Relaxed structures from a DFT study of these cases:
- the sublimation VF5(s) → VF5(g); chain structure, 8 formula units per primitive cell
- the sublimation 2 VF5(s) → V2F10(g); chain structure, 8 formula units per primitive cell
- solid VF5; chain structure, 8 formula units per primitive cell
- gaseous VF5; 8 formula units per primitive cell
- gaseous V2F10, the dimer of VF5; 8 formula units per primitive cell

They can include metastable forms, forms that only their symmetry keeps from distorting, and reference structures, such as a clean host or a free molecule. Many lattices were held, and may come from another functional.

The crystal (VF5), relaxed in rev-vdW-DF2 with the lattice free:
{"group": "Pnma", "cell": {"a": 7.488, "b": 5.449, "c": 16.583}, "sites": [["F", "4c", 0.0192, 0.25, 0.2824], ["F", "4c", 0.0276, 0.25, 0.7521], ["F", "4c", 0.1415, 0.25, 0.9532], ["F", "4c", 0.2402, 0.75, 0.9599], ["F", "8d", 0.0253, 0.5151, 0.5836], ["F", "8d", 0.105, 0.5154, 0.1252], ["F", "8d", 0.2307, 0.5006, 0.834], ["V", "4c", 0.0442, 0.25, 0.8572], ["V", "4c", 0.1064, 0.25, 0.3801]]}

A free molecule (5 F and 1 V atoms), relaxed in rev-vdW-DF2:
6
pbc="F F F"
F -0.828 -1.477 -0.352
F 1.306 -0.913 0.757
F -0.293 0.821 1.494
F 1.121 0.656 -1.142
F -1.306 0.913 -0.757
V 0 0 0

A free molecule (10 F and 2 V atoms), relaxed in rev-vdW-DF2:
12
pbc="F F F"
F -0.378 -1.918 1.162
F 1.916 -2.455 1.917
F 2.184 -0.908 0.002
F 1.422 -0.183 2.785
F -0.408 -0.591 -1.68
F 0.533 1.655 -1.669
F -1.328 2.43 -0.291
F -1.947 1.384 -2.688
F -2.256 0.173 -0.3
F 0.227 0.438 0.717
V 1.088 -1.031 1.323
V -1.053 1.006 -1.277

A free molecule (10 F and 2 V atoms), relaxed in rev-vdW-DF2:
12
pbc="F F F"
F -0.136 -0.091 2.229
F 1.619 1.705 1.844
F 0.445 2.16 -0.362
F -1.03 2.228 1.704
F 1.164 -0.23 0.061
F 0.136 0.091 -2.229
F -1.619 -1.705 -1.844
F 1.03 -2.228 -1.704
F -0.445 -2.16 0.362
F -1.164 0.23 -0.061
V 0.176 1.178 1.063
V -0.176 -1.178 -1.063
